Relaxed structures from a DFT study of an adlayer of NH on Si-terminated TaSi2(10-12)

They can include metastable forms and reference structures, such as a clean host or a free molecule. Learned potentials proposed many of the starting structures, and made any amorphous part.

A slab (H6N6Si60Ta27), relaxed in rev-vdW-DF2 with the first 45 atoms held:
99
Lattice="14.3049 0 0 -4.6427 10.6756 0 0 0 25" pbc="T T F"
Si 10.787 1.638 6
Si 6.519 2.264 6.038
Si -0.298 5.197 6
Si 9.74 5.822 6.038
Si 2.923 8.755 6
Si -1.344 9.381 6.038
Si 13.721 0.529 6.488
Si 2.636 4.087 6.488
Si 5.857 7.646 6.488
Ta 8.317 0.564 6.88
Si 4.068 1.101 6.86
Ta 11.538 4.123 6.88
Si 7.289 4.66 6.86
Ta 0.454 7.681 6.88
Si 10.509 8.218 6.86
Ta 0.257 3.004 7.31
Ta 3.478 6.563 7.31
Ta 6.698 10.121 7.31
Ta 1.67 0.107 7.74
Ta 4.891 3.665 7.74
Ta 8.112 7.224 7.74
Si 9.069 3.049 7.759
Si -2.015 6.607 7.759
Si 1.205 10.166 7.759
Si 12.182 1.921 8.132
Si 1.098 5.48 8.132
Si 4.319 9.038 8.132
Si 6.761 2.045 8.581
Si 2.493 2.671 8.62
Si 9.981 5.604 8.581
Si 5.714 6.229 8.62
Si -1.103 9.162 8.581
Si 8.935 9.788 8.62
Si 9.695 0.936 9.069
Si -1.389 4.494 9.069
Si 1.831 8.053 9.069
Si 0.042 1.508 9.442
Si 3.263 5.067 9.442
Si 6.483 8.625 9.442
Ta 4.291 0.971 9.461
Ta 7.512 4.53 9.461
Ta 10.733 8.088 9.461
Ta 10.536 3.411 9.891
Ta -0.548 6.97 9.891
Ta 2.672 10.528 9.891
Ta 11.95 0.5 10.34
Si 5.033 3.457 10.306
Ta 0.866 4.067 10.319
Si 8.263 6.996 10.328
Ta 4.078 7.635 10.346
Si -2.813 10.565 10.324
Si 8.19 2.313 10.673
Si 11.396 5.873 10.679
Si 0.343 9.449 10.703
Si 2.77 2.479 11.215
Si 12.775 3.054 11.2
Si 5.965 6.013 11.152
Si 1.697 6.659 11.184
Si 9.213 9.582 11.164
Si 4.923 10.162 11.198
Si 5.695 1.35 11.594
Si 8.858 4.865 11.637
Si -2.228 8.445 11.664
Ta 3.487 4.943 12.028
Ta 0.341 1.387 12.068
Si 10.338 1.961 12.15
Ta 6.768 8.482 12.051
Si 2.469 9.125 12.136
Si -0.778 5.597 12.185
Ta 3.333 0.237 12.42
Ta 6.548 3.754 12.356
Ta 9.735 7.314 12.46
Ta 7.92 0.924 12.814
Si 1.118 4.299 12.936
Ta 11.066 4.547 12.862
Ta 0.059 8.149 12.874
Si 12.295 0.551 12.995
Si 4.444 7.413 13.068
Si 4.231 2.722 13.31
Si 6.525 6.05 13.508
Si 9.901 9.752 13.516
N 1.576 0.267 13.608
Si 8.859 3.279 13.63
Si 1.984 6.562 13.642
N 7.876 7.253 13.588
Si 12.767 2.821 13.739
Si -2.075 7.052 13.731
Si 4.862 9.778 13.686
N 0.342 2.91 13.778
N 6.71 9.924 13.824
Si 5.578 0.645 13.894
N -0.163 9.921 14.09
N 10.723 6.262 14.156
H 1.638 0.741 14.517
H 7.951 7.701 14.509
H 0.758 2.633 14.675
H 7.118 9.6 14.709
H -0.681 9.855 14.972
H 10.335 6.233 15.101

A slab (H9N9Si60Ta27), relaxed in rev-vdW-DF2 with the first 45 atoms held:
105
Lattice="14.3049 0 0 -4.6427 10.6756 0 0 0 25" pbc="T T F"
Si 10.787 1.638 6
Si 6.519 2.264 6.038
Si -0.298 5.197 6
Si 9.74 5.822 6.038
Si 2.923 8.755 6
Si -1.344 9.381 6.038
Si 13.721 0.529 6.488
Si 2.636 4.087 6.488
Si 5.857 7.646 6.488
Ta 8.317 0.564 6.88
Si 4.068 1.101 6.86
Ta 11.538 4.123 6.88
Si 7.289 4.66 6.86
Ta 0.454 7.681 6.88
Si 10.509 8.218 6.86
Ta 0.257 3.004 7.31
Ta 3.478 6.563 7.31
Ta 6.698 10.121 7.31
Ta 1.67 0.107 7.74
Ta 4.891 3.665 7.74
Ta 8.112 7.224 7.74
Si 9.069 3.049 7.759
Si -2.015 6.607 7.759
Si 1.205 10.166 7.759
Si 12.182 1.921 8.132
Si 1.098 5.48 8.132
Si 4.319 9.038 8.132
Si 6.761 2.045 8.581
Si 2.493 2.671 8.62
Si 9.981 5.604 8.581
Si 5.714 6.229 8.62
Si -1.103 9.162 8.581
Si 8.935 9.788 8.62
Si 9.695 0.936 9.069
Si -1.389 4.494 9.069
Si 1.831 8.053 9.069
Si 0.042 1.508 9.442
Si 3.263 5.067 9.442
Si 6.483 8.625 9.442
Ta 4.291 0.971 9.461
Ta 7.512 4.53 9.461
Ta 10.733 8.088 9.461
Ta 10.536 3.411 9.891
Ta -0.548 6.97 9.891
Ta 2.672 10.528 9.891
Si 5.06 3.437 10.321
Si 8.246 7.012 10.307
Ta 4.087 7.62 10.323
Si -2.824 10.549 10.312
Ta 11.923 0.511 10.366
Ta 0.855 4.096 10.409
Si 8.195 2.327 10.709
Si 11.417 5.869 10.675
Si 0.307 9.447 10.673
Si 2.761 2.485 11.159
Si 12.789 3.061 11.229
Si 5.991 6.031 11.207
Si 9.184 9.566 11.15
Si 4.904 10.224 11.227
Si 1.703 6.612 11.272
Si 8.908 4.903 11.602
Si -2.251 8.441 11.648
Si 5.64 1.322 11.664
Ta 3.585 4.905 12.031
Ta 6.714 8.493 12.005
Si 2.447 9.114 12.04
Ta 0.345 1.326 12.06
Si -0.779 5.535 12.142
Si 10.298 2.009 12.153
Ta 3.312 0.222 12.416
Ta 6.558 3.792 12.414
Ta 9.757 7.319 12.364
Ta 11.126 4.51 12.831
Ta 7.859 0.995 12.893
Si 4.404 7.829 12.925
Ta -0.022 8.163 12.858
Si 12.345 0.484 13.016
Si 1.287 4.098 13.236
Si 7.444 6.265 13.299
Si 3.457 2.653 13.53
Si 9.854 9.639 13.49
N 1.538 0.14 13.591
N 4.811 3.81 13.598
Si 12.731 2.737 13.749
Si -2.22 6.87 13.65
N 0.287 2.733 13.823
N 3.64 6.441 13.778
Si 4.907 9.948 13.802
N 6.741 9.891 13.847
Si 8.778 4.16 13.908
Si 1.884 6.678 13.885
N -0.271 9.996 14.032
N 7.667 2.756 14.102
Si 1.532 9.949 14.18
H 1.59 0.605 14.505
H 4.87 4.298 14.5
N 1.281 5.233 14.629
H 0.635 2.36 14.717
H 4.078 6.16 14.666
H 7.174 9.475 14.679
N 1.442 8.155 14.766
H -0.785 9.866 14.91
H 7.146 2.71 14.984
H 0.358 5.343 15.07
H 0.969 8.015 15.666

A slab (H9N9Si60Ta27), relaxed in rev-vdW-DF2 with the first 45 atoms held:
105
Lattice="14.3049 0 0 -4.6427 10.6756 0 0 0 25" pbc="T T F"
Si 10.787 1.638 6
Si 6.519 2.264 6.038
Si -0.298 5.197 6
Si 9.74 5.822 6.038
Si 2.923 8.755 6
Si -1.344 9.381 6.038
Si 13.721 0.529 6.488
Si 2.636 4.087 6.488
Si 5.857 7.646 6.488
Ta 8.317 0.564 6.88
Si 4.068 1.101 6.86
Ta 11.538 4.123 6.88
Si 7.289 4.66 6.86
Ta 0.454 7.681 6.88
Si 10.509 8.218 6.86
Ta 0.257 3.004 7.31
Ta 3.478 6.563 7.31
Ta 6.698 10.121 7.31
Ta 1.67 0.107 7.74
Ta 4.891 3.665 7.74
Ta 8.112 7.224 7.74
Si 9.069 3.049 7.759
Si -2.015 6.607 7.759
Si 1.205 10.166 7.759
Si 12.182 1.921 8.132
Si 1.098 5.48 8.132
Si 4.319 9.038 8.132
Si 6.761 2.045 8.581
Si 2.493 2.671 8.62
Si 9.981 5.604 8.581
Si 5.714 6.229 8.62
Si -1.103 9.162 8.581
Si 8.935 9.788 8.62
Si 9.695 0.936 9.069
Si -1.389 4.494 9.069
Si 1.831 8.053 9.069
Si 0.042 1.508 9.442
Si 3.263 5.067 9.442
Si 6.483 8.625 9.442
Ta 4.291 0.971 9.461
Ta 7.512 4.53 9.461
Ta 10.733 8.088 9.461
Ta 10.536 3.411 9.891
Ta -0.548 6.97 9.891
Ta 2.672 10.528 9.891
Si 5.04 3.447 10.332
Si 8.257 6.994 10.321
Ta 4.083 7.613 10.341
Si -2.807 10.562 10.312
Ta 11.935 0.509 10.354
Ta 0.858 4.106 10.39
Si 8.171 2.316 10.706
Si 11.416 5.875 10.659
Si 0.315 9.45 10.678
Si 2.734 2.489 11.177
Si 12.787 3.084 11.228
Si 5.974 5.989 11.156
Si 9.207 9.593 11.156
Si 4.928 10.171 11.211
Si 1.678 6.652 11.291
Si 5.651 1.338 11.675
Si 8.854 4.881 11.663
Si -2.253 8.458 11.654
Ta 0.346 1.352 12.048
Ta 3.496 4.925 11.98
Si 2.46 9.101 12.026
Si 10.29 1.978 12.128
Si -0.77 5.553 12.144
Ta 6.787 8.461 12.059
Ta 3.343 0.25 12.416
Ta 9.756 7.334 12.395
Ta 6.533 3.746 12.462
Ta 11.149 4.551 12.826
Ta 7.872 0.919 12.879
Ta -0.034 8.177 12.869
Si 12.321 0.589 13.014
Si 4.523 7.647 12.962
Si 1.259 4.216 13.2
Si 4.044 2.727 13.278
Si 6.671 6.108 13.479
Si 9.935 9.724 13.504
N 1.596 0.236 13.594
N 8.005 7.279 13.598
Si 9.016 3.533 13.722
Si -2.212 6.894 13.662
Si 4.911 9.87 13.747
N 0.357 2.781 13.781
Si 12.794 2.813 13.766
N 3.609 6.374 13.824
N 6.757 9.943 13.821
Si 1.875 6.681 13.913
N -0.249 10.027 14.035
N 7.573 2.642 14.163
Si 1.546 9.949 14.153
H 1.651 0.72 14.498
H 8.076 7.732 14.514
H 0.72 2.43 14.677
N 1.233 5.259 14.662
H 4.043 5.969 14.663
H 7.166 9.62 14.707
N 1.445 8.175 14.768
H -0.766 9.909 14.913
H 7.187 2.638 15.107
H 0.305 5.371 15.09
H 0.974 8.049 15.671

A slab (H9N9Si60Ta27), relaxed in rev-vdW-DF2 with the first 45 atoms held:
105
Lattice="14.3049 0 0 -4.6427 10.6756 0 0 0 25" pbc="T T F"
Si 10.787 1.638 6
Si 6.519 2.264 6.038
Si -0.298 5.197 6
Si 9.74 5.822 6.038
Si 2.923 8.755 6
Si -1.344 9.381 6.038
Si 13.721 0.529 6.488
Si 2.636 4.087 6.488
Si 5.857 7.646 6.488
Ta 8.317 0.564 6.88
Si 4.068 1.101 6.86
Ta 11.538 4.123 6.88
Si 7.289 4.66 6.86
Ta 0.454 7.681 6.88
Si 10.509 8.218 6.86
Ta 0.257 3.004 7.31
Ta 3.478 6.563 7.31
Ta 6.698 10.121 7.31
Ta 1.67 0.107 7.74
Ta 4.891 3.665 7.74
Ta 8.112 7.224 7.74
Si 9.069 3.049 7.759
Si -2.015 6.607 7.759
Si 1.205 10.166 7.759
Si 12.182 1.921 8.132
Si 1.098 5.48 8.132
Si 4.319 9.038 8.132
Si 6.761 2.045 8.581
Si 2.493 2.671 8.62
Si 9.981 5.604 8.581
Si 5.714 6.229 8.62
Si -1.103 9.162 8.581
Si 8.935 9.788 8.62
Si 9.695 0.936 9.069
Si -1.389 4.494 9.069
Si 1.831 8.053 9.069
Si 0.042 1.508 9.442
Si 3.263 5.067 9.442
Si 6.483 8.625 9.442
Ta 4.291 0.971 9.461
Ta 7.512 4.53 9.461
Ta 10.733 8.088 9.461
Ta 10.536 3.411 9.891
Ta -0.548 6.97 9.891
Ta 2.672 10.528 9.891
Si 5.025 3.44 10.33
Si 8.272 6.986 10.321
Ta 4.079 7.615 10.34
Si -2.811 10.57 10.313
Ta 11.944 0.501 10.351
Ta 0.852 4.114 10.388
Si 8.171 2.304 10.679
Si 11.405 5.87 10.68
Si 0.329 9.463 10.675
Si 2.733 2.498 11.179
Si 12.781 3.063 11.213
Si 5.963 5.995 11.155
Si 9.217 9.585 11.161
Si 4.939 10.18 11.226
Si 1.683 6.668 11.29
Si -2.237 8.455 11.64
Si 5.655 1.357 11.737
Si 8.834 4.862 11.658
Ta 3.482 4.931 11.979
Si 2.474 9.104 12.014
Ta 0.343 1.354 12.052
Si 10.325 1.956 12.14
Si -0.793 5.535 12.125
Ta 6.809 8.462 12.065
Ta 3.344 0.266 12.419
Ta 6.527 3.758 12.401
Ta 9.772 7.311 12.437
Ta 7.912 0.901 12.85
Ta 11.057 4.527 12.856
Ta 0.024 8.207 12.868
Si 12.327 0.571 13.004
Si 4.548 7.633 12.969
Si 1.25 4.247 13.207
Si 4.085 2.731 13.265
Si 6.669 6.08 13.476
Si 9.935 9.745 13.517
N 1.6 0.26 13.606
N 7.989 7.271 13.597
Si 12.756 2.806 13.747
Si 8.85 3.235 13.659
Si -2.064 7.035 13.666
Si 4.938 9.864 13.747
N 0.337 2.81 13.768
N 3.617 6.368 13.828
N 6.774 9.937 13.839
Si 1.896 6.713 13.934
N -0.222 10.062 14.031
N 10.762 6.248 14.149
Si 1.574 10.004 14.124
H 1.647 0.75 14.506
H 8.048 7.716 14.519
H 0.685 2.462 14.672
N 1.224 5.295 14.666
H 4.054 5.943 14.656
H 7.195 9.615 14.719
N 1.491 8.227 14.772
H -0.727 9.947 14.917
H 0.304 5.412 15.11
H 10.376 6.24 15.095
H 1.015 8.122 15.676

A slab (H9N9Si60Ta27), relaxed in rev-vdW-DF2 with the first 45 atoms held:
105
Lattice="14.3049 0 0 -4.6427 10.6756 0 0 0 25" pbc="T T F"
Si 10.787 1.638 6
Si 6.519 2.264 6.038
Si -0.298 5.197 6
Si 9.74 5.822 6.038
Si 2.923 8.755 6
Si -1.344 9.381 6.038
Si 13.721 0.529 6.488
Si 2.636 4.087 6.488
Si 5.857 7.646 6.488
Ta 8.317 0.564 6.88
Si 4.068 1.101 6.86
Ta 11.538 4.123 6.88
Si 7.289 4.66 6.86
Ta 0.454 7.681 6.88
Si 10.509 8.218 6.86
Ta 0.257 3.004 7.31
Ta 3.478 6.563 7.31
Ta 6.698 10.121 7.31
Ta 1.67 0.107 7.74
Ta 4.891 3.665 7.74
Ta 8.112 7.224 7.74
Si 9.069 3.049 7.759
Si -2.015 6.607 7.759
Si 1.205 10.166 7.759
Si 12.182 1.921 8.132
Si 1.098 5.48 8.132
Si 4.319 9.038 8.132
Si 6.761 2.045 8.581
Si 2.493 2.671 8.62
Si 9.981 5.604 8.581
Si 5.714 6.229 8.62
Si -1.103 9.162 8.581
Si 8.935 9.788 8.62
Si 9.695 0.936 9.069
Si -1.389 4.494 9.069
Si 1.831 8.053 9.069
Si 0.042 1.508 9.442
Si 3.263 5.067 9.442
Si 6.483 8.625 9.442
Ta 4.291 0.971 9.461
Ta 7.512 4.53 9.461
Ta 10.733 8.088 9.461
Ta 10.536 3.411 9.891
Ta -0.548 6.97 9.891
Ta 2.672 10.528 9.891
Ta 11.939 0.51 10.326
Si 5.042 3.446 10.303
Si 8.281 7.012 10.323
Ta 4.093 7.617 10.334
Si -2.825 10.566 10.303
Ta 0.86 4.101 10.37
Si 8.193 2.317 10.644
Si 11.416 5.876 10.723
Si 0.31 9.436 10.713
Si 2.758 2.47 11.138
Si 12.783 3.099 11.205
Si 5.99 6.039 11.219
Si 9.156 9.558 11.217
Si 4.9 10.214 11.221
Si 1.701 6.647 11.287
Si 5.665 1.356 11.638
Si 8.882 4.891 11.644
Si -2.207 8.453 11.664
Ta 0.27 1.407 11.998
Ta 3.603 4.914 12.023
Ta 6.698 8.504 12.021
Si 10.338 1.971 12.124
Si -0.766 5.573 12.196
Si 2.43 9.155 12.162
Ta 3.347 0.224 12.389
Ta 6.575 3.767 12.394
Ta 9.815 7.306 12.447
Ta 7.94 1.052 12.84
Si 12.258 0.611 12.925
Ta 11.112 4.445 12.851
Si 1.271 4.082 13.005
Si 4.321 7.841 12.974
Ta 0.026 8.085 12.976
Si -3.655 9.975 13.15
Si 7.512 6.308 13.252
Si 3.419 2.598 13.479
N 4.798 3.749 13.553
Si 5.833 0.017 13.752
N 0.322 2.795 13.833
Si 12.799 2.786 13.776
Si 8.78 3.467 13.76
Si 1.77 6.237 13.798
N 3.585 6.408 13.799
N 6.827 9.939 13.815
Si 4.966 9.993 13.787
Si -2.388 7.485 14.014
N 10.835 6.085 14.127
N -0.351 9.953 14.126
N 7.423 4.803 14.236
N 10.469 8.649 14.301
H 4.869 4.212 14.469
H 0.768 2.375 14.655
H 4.042 6.127 14.676
H 7.262 9.601 14.678
N 0.97 7.386 14.751
H 10.264 5.992 14.97
H 6.96 4.72 15.148
H -0.714 9.94 15.08
H 9.995 8.695 15.207
H 0.535 7.233 15.658

A slab (H12N12Si60Ta27), relaxed in rev-vdW-DF2 with the first 45 atoms held:
111
Lattice="14.3049 0 0 -4.6427 10.6756 0 0 0 25" pbc="T T F"
Si 10.787 1.638 6
Si 6.519 2.264 6.038
Si -0.298 5.197 6
Si 9.74 5.822 6.038
Si 2.923 8.755 6
Si -1.344 9.381 6.038
Si 13.721 0.529 6.488
Si 2.636 4.087 6.488
Si 5.857 7.646 6.488
Ta 8.317 0.564 6.88
Si 4.068 1.101 6.86
Ta 11.538 4.123 6.88
Si 7.289 4.66 6.86
Ta 0.454 7.681 6.88
Si 10.509 8.218 6.86
Ta 0.257 3.004 7.31
Ta 3.478 6.563 7.31
Ta 6.698 10.121 7.31
Ta 1.67 0.107 7.74
Ta 4.891 3.665 7.74
Ta 8.112 7.224 7.74
Si 9.069 3.049 7.759
Si -2.015 6.607 7.759
Si 1.205 10.166 7.759
Si 12.182 1.921 8.132
Si 1.098 5.48 8.132
Si 4.319 9.038 8.132
Si 6.761 2.045 8.581
Si 2.493 2.671 8.62
Si 9.981 5.604 8.581
Si 5.714 6.229 8.62
Si -1.103 9.162 8.581
Si 8.935 9.788 8.62
Si 9.695 0.936 9.069
Si -1.389 4.494 9.069
Si 1.831 8.053 9.069
Si 0.042 1.508 9.442
Si 3.263 5.067 9.442
Si 6.483 8.625 9.442
Ta 4.291 0.971 9.461
Ta 7.512 4.53 9.461
Ta 10.733 8.088 9.461
Ta 10.536 3.411 9.891
Ta -0.548 6.97 9.891
Ta 2.672 10.528 9.891
Si 5.054 3.433 10.322
Si 8.262 7.008 10.301
Ta 4.081 7.609 10.336
Si -2.82 10.564 10.301
Ta 11.931 0.539 10.424
Ta 0.855 4.096 10.392
Si 11.411 5.888 10.644
Si 8.179 2.307 10.702
Si 0.314 9.441 10.669
Si 9.199 9.586 11.146
Si 2.753 2.487 11.15
Si 12.781 3.067 11.239
Si 5.999 6.016 11.152
Si 4.928 10.173 11.221
Si 1.706 6.606 11.263
Si 5.636 1.295 11.632
Si -2.248 8.458 11.634
Si 8.884 4.861 11.651
Ta 0.341 1.332 12.035
Ta 3.57 4.895 12.032
Ta 6.776 8.434 12.038
Si 2.452 9.091 12.019
Si 10.275 1.983 12.12
Si -0.786 5.573 12.12
Ta 3.302 0.229 12.4
Ta 6.531 3.754 12.439
Ta 9.763 7.329 12.365
Ta 7.832 0.897 12.869
Ta 11.155 4.595 12.869
Ta -0.033 8.163 12.851
Si 4.5 7.653 12.952
Si 1.32 4.117 13.212
Si 12.392 0.442 13.255
Si 3.416 2.621 13.533
Si 6.672 6.151 13.515
Si 9.893 9.698 13.502
N 1.556 0.188 13.598
N 4.758 3.759 13.596
N 8.039 7.271 13.581
Si 8.919 3.362 13.654
Si -2.212 6.955 13.656
N 0.33 2.743 13.793
N 3.559 6.395 13.811
Si 4.847 9.833 13.752
N 6.689 9.801 13.832
Si 12.862 3.064 13.878
Si 1.823 6.678 13.893
N -0.272 10.016 14.018
N 7.436 2.612 14.147
Si 1.521 9.927 14.167
H 1.615 0.659 14.507
H 4.84 4.226 14.503
H 8.116 7.757 14.479
N 12.328 1.579 14.619
N 1.239 5.224 14.627
H 0.668 2.352 14.684
N 10.002 4.125 14.674
H 3.973 6.08 14.699
H 7.021 9.423 14.73
N 1.407 8.159 14.78
H -0.796 9.864 14.887
H 0.295 5.306 15.027
H 11.406 1.701 15.058
H 7.045 2.614 15.092
H 9.818 4.766 15.443
H 0.917 8.032 15.673

A slab (H12N12Si60Ta27), relaxed in rev-vdW-DF2 with the first 45 atoms held:
111
Lattice="14.3049 0 0 -4.6427 10.6756 0 0 0 25" pbc="T T F"
Si 10.787 1.638 6
Si 6.519 2.264 6.038
Si -0.298 5.197 6
Si 9.74 5.822 6.038
Si 2.923 8.755 6
Si -1.344 9.381 6.038
Si 13.721 0.529 6.488
Si 2.636 4.087 6.488
Si 5.857 7.646 6.488
Ta 8.317 0.564 6.88
Si 4.068 1.101 6.86
Ta 11.538 4.123 6.88
Si 7.289 4.66 6.86
Ta 0.454 7.681 6.88
Si 10.509 8.218 6.86
Ta 0.257 3.004 7.31
Ta 3.478 6.563 7.31
Ta 6.698 10.121 7.31
Ta 1.67 0.107 7.74
Ta 4.891 3.665 7.74
Ta 8.112 7.224 7.74
Si 9.069 3.049 7.759
Si -2.015 6.607 7.759
Si 1.205 10.166 7.759
Si 12.182 1.921 8.132
Si 1.098 5.48 8.132
Si 4.319 9.038 8.132
Si 6.761 2.045 8.581
Si 2.493 2.671 8.62
Si 9.981 5.604 8.581
Si 5.714 6.229 8.62
Si -1.103 9.162 8.581
Si 8.935 9.788 8.62
Si 9.695 0.936 9.069
Si -1.389 4.494 9.069
Si 1.831 8.053 9.069
Si 0.042 1.508 9.442
Si 3.263 5.067 9.442
Si 6.483 8.625 9.442
Ta 4.291 0.971 9.461
Ta 7.512 4.53 9.461
Ta 10.733 8.088 9.461
Ta 10.536 3.411 9.891
Ta -0.548 6.97 9.891
Ta 2.672 10.528 9.891
Si 5.052 3.433 10.32
Si 8.258 7.013 10.3
Ta 4.08 7.609 10.335
Si -2.819 10.567 10.3
Ta 11.929 0.54 10.423
Ta 0.853 4.098 10.396
Si 8.176 2.306 10.697
Si 11.411 5.883 10.652
Si 0.316 9.442 10.668
Si 2.753 2.488 11.15
Si 9.201 9.591 11.142
Si 12.781 3.066 11.245
Si 5.997 6.016 11.152
Si 4.929 10.178 11.218
Si 1.705 6.609 11.264
Si 5.638 1.294 11.635
Si 8.902 4.876 11.634
Si -2.246 8.457 11.634
Ta 0.344 1.334 12.033
Ta 3.565 4.895 12.032
Ta 6.774 8.435 12.037
Si 2.455 9.091 12.019
Si 10.264 1.969 12.11
Si -0.789 5.574 12.125
Ta 3.301 0.23 12.399
Ta 6.518 3.76 12.439
Ta 9.756 7.347 12.366
Ta -0.031 8.167 12.848
Ta 7.84 0.911 12.874
Ta 11.149 4.595 12.892
Si 4.499 7.653 12.954
Si 12.394 0.438 13.239
Si 1.311 4.113 13.216
Si 3.402 2.62 13.535
Si 6.671 6.148 13.515
Si 9.902 9.702 13.495
N 1.559 0.196 13.601
Si 8.849 3.459 13.634
N 4.749 3.753 13.597
N 8.033 7.27 13.576
Si -2.219 6.963 13.658
N 0.306 2.748 13.798
N 3.557 6.394 13.811
Si 4.848 9.832 13.753
N 6.693 9.801 13.827
Si 12.841 3.072 13.903
Si 1.821 6.676 13.891
N -0.271 10.017 14.015
N 7.448 2.59 14.168
Si 1.524 9.925 14.166
H 1.615 0.666 14.511
H 4.833 4.218 14.505
H 8.124 7.735 14.485
N 12.331 1.564 14.619
N 9.885 4.327 14.622
N 1.234 5.225 14.628
H 0.65 2.352 14.685
H 3.972 6.079 14.699
H 7.029 9.42 14.722
N 1.404 8.157 14.779
H -0.792 9.864 14.886
H 0.289 5.313 15.026
H 11.405 1.639 15.055
H 7.045 2.605 15.107
H 10.135 4.189 15.598
H 0.916 8.031 15.673

A slab (H12N12Si60Ta27), relaxed in rev-vdW-DF2 with the first 45 atoms held:
111
Lattice="14.3049 0 0 -4.6427 10.6756 0 0 0 25" pbc="T T F"
Si 10.787 1.638 6
Si 6.519 2.264 6.038
Si -0.298 5.197 6
Si 9.74 5.822 6.038
Si 2.923 8.755 6
Si -1.344 9.381 6.038
Si 13.721 0.529 6.488
Si 2.636 4.087 6.488
Si 5.857 7.646 6.488
Ta 8.317 0.564 6.88
Si 4.068 1.101 6.86
Ta 11.538 4.123 6.88
Si 7.289 4.66 6.86
Ta 0.454 7.681 6.88
Si 10.509 8.218 6.86
Ta 0.257 3.004 7.31
Ta 3.478 6.563 7.31
Ta 6.698 10.121 7.31
Ta 1.67 0.107 7.74
Ta 4.891 3.665 7.74
Ta 8.112 7.224 7.74
Si 9.069 3.049 7.759
Si -2.015 6.607 7.759
Si 1.205 10.166 7.759
Si 12.182 1.921 8.132
Si 1.098 5.48 8.132
Si 4.319 9.038 8.132
Si 6.761 2.045 8.581
Si 2.493 2.671 8.62
Si 9.981 5.604 8.581
Si 5.714 6.229 8.62
Si -1.103 9.162 8.581
Si 8.935 9.788 8.62
Si 9.695 0.936 9.069
Si -1.389 4.494 9.069
Si 1.831 8.053 9.069
Si 0.042 1.508 9.442
Si 3.263 5.067 9.442
Si 6.483 8.625 9.442
Ta 4.291 0.971 9.461
Ta 7.512 4.53 9.461
Ta 10.733 8.088 9.461
Ta 10.536 3.411 9.891
Ta -0.548 6.97 9.891
Ta 2.672 10.528 9.891
Si 5.054 3.445 10.322
Si 8.269 6.994 10.294
Ta 4.081 7.608 10.342
Si -2.821 10.567 10.307
Ta 11.948 0.501 10.356
Ta 0.843 4.105 10.402
Si 8.174 2.301 10.687
Si 11.427 5.872 10.691
Si 0.326 9.445 10.669
Si 2.759 2.507 11.143
Si 12.79 3.076 11.216
Si 6.009 6.03 11.161
Si 9.222 9.595 11.221
Si 4.929 10.169 11.207
Si 1.696 6.616 11.276
Si -2.179 8.428 11.54
Si 5.645 1.313 11.619
Si 8.871 4.846 11.671
Ta 0.352 1.351 12.041
Ta 3.567 4.917 12.036
Ta 6.814 8.473 12.047
Si 2.464 9.086 12.018
Si 10.325 1.965 12.128
Si -0.818 5.636 12.201
Ta 3.322 0.258 12.383
Ta 6.533 3.748 12.444
Ta 9.779 7.306 12.352
Ta 7.841 0.89 12.86
Ta 11.107 4.559 12.948
Ta -0.019 8.198 12.865
Si 12.312 0.552 13.007
Si 4.533 7.659 12.963
Si 1.277 4.129 13.211
Si 3.403 2.656 13.525
Si 6.697 6.179 13.523
N 1.562 0.24 13.567
N 4.752 3.789 13.595
N 8.039 7.345 13.579
Si 12.78 2.747 13.738
Si 8.893 3.208 13.661
Si 9.927 9.687 13.746
N 0.315 2.745 13.797
N 3.558 6.424 13.823
Si 4.885 9.87 13.759
N 6.718 9.946 13.822
Si 1.819 6.693 13.911
Si -2.426 7.81 13.888
N -0.229 10.092 14.015
N 10.905 6.353 14.054
N 7.347 2.604 14.154
Si 1.548 9.937 14.16
H 1.666 0.75 14.451
H 4.842 4.25 14.505
H 8.114 7.843 14.477
N 1.247 5.231 14.641
H 0.66 2.386 14.699
N 9.998 3.909 14.685
H 3.969 6.092 14.706
H 7.148 9.627 14.7
N 1.395 8.178 14.796
H 10.332 6.297 14.905
H -0.751 9.955 14.887
H 6.925 2.582 15.084
H 0.31 5.31 15.056
H 9.894 4.356 15.595
H 0.92 8.065 15.698
